Relaxed crystal structures

Li8TaNb7O24 (R3), relaxed in HSE06:
{"group": "R3", "cell": {"a": 10.266, "c": 13.835}, "sites": [["Li", "3a", 0, 0, 0], ["Li", "3a", 0, 0, 0.4977], ["Li", "9b", -0.0001, 0.4998, 0.4985], ["Li", "9b", 0.1665, 0.8327, 0.3324], ["Ta", "3a", 0, 0, 0.7834], ["Nb", "3a", 0, 0, 0.2798], ["Nb", "9b", 0.0023, 0.5019, 0.2806], ["Nb", "9b", 0.1666, 0.8335, 0.113], ["O", "9b", 0.0237, 0.1714, 0.2169], ["O", "9b", 0.0234, 0.3524, 0.7168], ["O", "9b", 0.024, 0.6717, 0.2171], ["O", "9b", 0.0252, 0.8527, 0.717], ["O", "9b", 0.1477, 0.4763, 0.2168], ["O", "9b", 0.1479, 0.6713, 0.7171], ["O", "9b", 0.1621, 0.0201, 0.8835], ["O", "9b", 0.1619, 0.1429, 0.3837]]}

Tl4MgNb2O8 (P-31m), relaxed in HSE06:
{"group": "P-31m", "cell": {"a": 10.748, "c": 9.573}, "sites": [["Nb", "6i", 0.1693, 0.8307, 0], ["Mg", "3f", 0.5, 0, 0], ["O", "6k", 0.3178, 0, 0.1082], ["O", "6k", 0.1802, 0, 0.8869], ["O", "12l", 0.4764, 0.1543, 0.8861], ["Tl", "6k", 0.3309, 0, 0.6847], ["Tl", "2e", 0, 0, 0.2627], ["Tl", "4h", "1/3", "2/3", 0.2609]]}

Tl4MgNb2O8 (C2/m), relaxed in HSE06:
{"group": "C2/m", "cell": {"a": 10.752, "b": 18.61, "c": 9.523, "beta": 97.51}, "sites": [["Nb", "4g", 0, 0.1693, 0], ["Nb", "8j", 0.2539, 0.0847, 0.0001], ["Mg", "2b", 0, 0.5, 0], ["Mg", "4e", 0.25, 0.25, 0], ["O", "4i", 0.3302, 0, 0.11], ["O", "8j", 0.8538, 0.1589, 0.1097], ["O", "4i", 0.1671, 0, 0.8851], ["O", "8j", 0.8968, 0.0901, 0.8854], ["O", "8j", 0.386, 0.0772, 0.885], ["O", "8j", 0.6715, 0.1611, 0.8843], ["O", "8j", 0.9028, 0.2383, 0.8846], ["Tl", "4i", 0.2942, 0, 0.6801], ["Tl", "8j", 0.7977, 0.1656, 0.6802], ["Tl", "4i", 0.0307, 0, 0.2663], ["Tl", "8j", 0.0305, 0.3334, 0.2644]]}

Tl4CdNb2O8 (C2/m), relaxed in HSE06:
{"group": "C2/m", "cell": {"a": 11.143, "b": 19.289, "c": 9.329, "beta": 97.77}, "sites": [["Nb", "4g", 0, 0.1635, 0], ["Nb", "8j", 0.2454, 0.0818, 0], ["Cd", "2b", 0, 0.5, 0], ["Cd", "4e", 0.25, 0.25, 0], ["O", "4i", 0.3109, 0, 0.1154], ["O", "8j", 0.864, 0.149, 0.1154], ["O", "4i", 0.1638, 0, 0.8811], ["O", "8j", 0.8981, 0.0885, 0.8814], ["O", "8j", 0.3713, 0.0789, 0.8779], ["O", "8j", 0.6757, 0.1532, 0.8771], ["O", "8j", 0.9118, 0.2319, 0.8774], ["Tl", "4i", 0.2854, 0, 0.674], ["Tl", "8j", 0.8024, 0.1609, 0.6744], ["Tl", "4i", 0.0305, 0, 0.2709], ["Tl", "8j", 0.0298, 0.3333, 0.2634]]}

Tl11Nb3O12(TeO3) (R3), relaxed in HSE06:
{"group": "R3", "cell": {"a": 13.027, "c": 14.931}, "sites": [["Te", "3a", 0, 0, -0.026], ["Tl", "3a", 0, 0, 0.4731], ["Tl", "3a", 0, 0, 0.7386], ["Tl", "9b", 0.3354, 0.1725, 0.9047], ["Tl", "9b", 0.661, 0.8713, 0.0873], ["Tl", "9b", 0.8386, 0.1842, 0.1653], ["Nb", "9b", 0.1992, 0.8751, 0.3368], ["O", "9b", 0.1147, 0.1345, 0.9154], ["O", "9b", 0.158, 0.7608, 0.2516], ["O", "9b", 0.2881, 1.0226, 0.2859], ["O", "9b", 0.2887, 0.8579, 0.4263], ["O", "9b", 0.0663, 0.8588, 0.396]]}

Tl4CdNb2O8 (C2), relaxed in HSE06:
{"group": "C2", "cell": {"a": 11.663, "b": 6.291, "c": 9.162, "beta": 97.84}, "sites": [["Cd", "2a", 0, 0, 0], ["Nb", "4c", 0.7398, 0.2641, 0.9819], ["O", "4c", 0.829, -0.0105, 0.1234], ["O", "4c", 0.6723, 0.0077, 0.8853], ["O", "4c", 0.8757, 0.2351, 0.8841], ["O", "4c", 0.8694, 0.7634, 0.8715], ["Tl", "4c", 0.7882, -0.0122, 0.6704], ["Tl", "4c", 0.4603, -0.0063, 0.7367]]}

Na2Tl12TiNb6O24 (C2/m), relaxed in HSE06:
{"group": "C2/m", "cell": {"a": 10.657, "b": 19.671, "c": 9.364, "beta": 95.38}, "sites": [["Nb", "4g", 0, 0.1638, 0], ["Nb", "8j", 0.253, 0.083, 0.0129], ["Ti", "2b", 0, 0.5, 0], ["Na", "4e", 0.25, 0.25, 0], ["O", "4i", 0.3516, 0, 0.1138], ["O", "8j", 0.8472, 0.1462, 0.1063], ["O", "4i", 0.1791, 0, 0.8987], ["O", "8j", 0.8948, 0.0839, 0.876], ["O", "8j", 0.4003, 0.0708, 0.8917], ["O", "8j", 0.666, 0.1482, 0.8658], ["O", "8j", 0.9247, 0.2254, 0.8704], ["Tl", "4i", 0.3083, 0, 0.6843], ["Tl", "8j", 0.8116, 0.1605, 0.6714], ["Tl", "4i", 0.0093, 0, 0.2673], ["Tl", "8j", 0.0341, 0.3347, 0.265]]}

Tl4ZnNb2O8 (C2/m), relaxed in HSE06:
{"group": "C2/m", "cell": {"a": 10.832, "b": 18.75, "c": 9.448, "beta": 97.55}, "sites": [["Nb", "4g", 0, 0.1671, 0], ["Nb", "8j", 0.2505, 0.0835, -0.0001], ["Zn", "2b", 0, 0.5, 0], ["Zn", "4e", 0.25, 0.25, 0], ["O", "4i", 0.3169, 0, 0.1158], ["O", "8j", 0.8612, 0.1521, 0.1158], ["O", "4i", 0.1671, 0, 0.8816], ["O", "8j", 0.8963, 0.0903, 0.882], ["O", "8j", 0.3861, 0.0758, 0.8876], ["O", "8j", 0.6741, 0.1616, 0.887], ["O", "8j", 0.9013, 0.2375, 0.8873], ["Tl", "4i", 0.2966, 0, 0.6792], ["Tl", "8j", 0.7967, 0.1667, 0.6795], ["Tl", "4i", 0.0312, 0, 0.2707], ["Tl", "8j", 0.0296, 0.3334, 0.2591]]}

Tl4HgNb2O8 (C2/m), relaxed in HSE06:
{"group": "C2/m", "cell": {"a": 11.676, "b": 19.404, "c": 9.152, "beta": 99.92}, "sites": [["Nb", "4g", 0, 0.1591, 0], ["Nb", "8j", 0.2359, 0.0799, -0.0032], ["Hg", "2b", 0, 0.5, 0], ["Hg", "4e", 0.25, 0.25, 0], ["O", "4i", 0.2952, 0, 0.1202], ["O", "8j", 0.8777, 0.1387, 0.1226], ["O", "4i", 0.1636, 0, 0.8693], ["O", "8j", 0.8914, 0.0865, 0.8756], ["O", "8j", 0.3651, 0.0785, 0.8884], ["O", "8j", 0.6888, 0.1611, 0.8845], ["O", "8j", 0.9272, 0.2265, 0.865], ["Tl", "4i", 0.287, 0, 0.6718], ["Tl", "8j", 0.8015, 0.1622, 0.6692], ["Tl", "4i", 0.0371, 0, 0.2797], ["Tl", "8j", 0.0235, 0.3334, 0.2516]]}

Li2Tl12TiNb6O24 (C2/m), relaxed in HSE06:
{"group": "C2/m", "cell": {"a": 10.595, "b": 18.894, "c": 9.518, "beta": 96.4}, "sites": [["Nb", "4g", 0, 0.1718, 0], ["Nb", "8j", 0.2513, 0.0867, 0.0054], ["Ti", "2b", 0, 0.5, 0], ["Li", "4e", 0.25, 0.25, 0], ["O", "4i", 0.3497, 0, 0.1078], ["O", "8j", 0.8527, 0.1531, 0.1104], ["O", "4i", 0.176, 0, 0.8912], ["O", "8j", 0.8925, 0.0872, 0.8817], ["O", "8j", 0.3997, 0.0728, 0.8898], ["O", "8j", 0.6654, 0.1559, 0.879], ["O", "8j", 0.9089, 0.2348, 0.88], ["Tl", "4i", 0.3021, 0, 0.6825], ["Tl", "8j", 0.7986, 0.1662, 0.6798], ["Tl", "4i", 0.0194, 0, 0.2657], ["Tl", "8j", 0.0327, 0.3345, 0.2655]]}

Tl4CdNb2O8 (P-1), relaxed in HSE06:
{"group": "P-1", "cell": {"a": 11.149, "b": 11.143, "c": 10.746, "alpha": 118.73, "beta": 66.11, "gamma": 119.99}, "sites": [["Nb", "2i", 0.1655, 0.847, 0.0158], ["Nb", "2i", 0.1553, 0.3331, 0.0152], ["Nb", "2i", 0.3305, 0.1635, -0.0151], ["Cd", "1d", 0.5, 0, 0], ["Cd", "1c", 0, 0.5, 0], ["Cd", "1e", 0.5, 0.5, 0], ["O", "2i", 0.2762, 0.0445, 0.1176], ["O", "2i", 0.9727, 0.3409, 0.1171], ["O", "2i", 0.6762, 0.7405, 0.1173], ["O", "2i", 0.2024, 0.9591, 0.8827], ["O", "2i", 0.0239, 0.1345, 0.8827], ["O", "2i", 0.8485, 0.7806, 0.8828], ["O", "2i", 0.4901, 0.1098, 0.8706], ["O", "2i", 0.8717, 0.2601, 0.8696], ["O", "2i", 0.7209, 0.4908, 0.8701], ["O", "2i", 0.1839, 0.4219, 0.8821], ["O", "2i", 0.3299, 0.799, 0.8826], ["O", "2i", 0.5613, 0.6526, 0.8818], ["Tl", "2i", 0.3825, 0.8668, 0.6741], ["Tl", "2i", 0.086, 0.2131, 0.6727], ["Tl", "2i", 0.7395, 0.57, 0.6732], ["Tl", "2i", 0.9429, 0.0967, 0.2702], ["Tl", "2i", 0.2758, 0.7643, 0.2726], ["Tl", "2i", 0.612, 0.4254, 0.2576]]}

Tl4CdNb2O8 (P-4), relaxed in HSE06:
{"group": "P-4", "cell": {"a": 6.839, "c": 7.991}, "sites": [["Cd", "1a", 0, 0, 0], ["Nb", "2g", 0, 0.5, 0.2498], ["O", "4h", 0.0242, 0.28, 0.1248], ["O", "4h", 0.2241, 0.5171, 0.3831], ["Tl", "4h", 0.4744, 0.25, 0.3032]]}
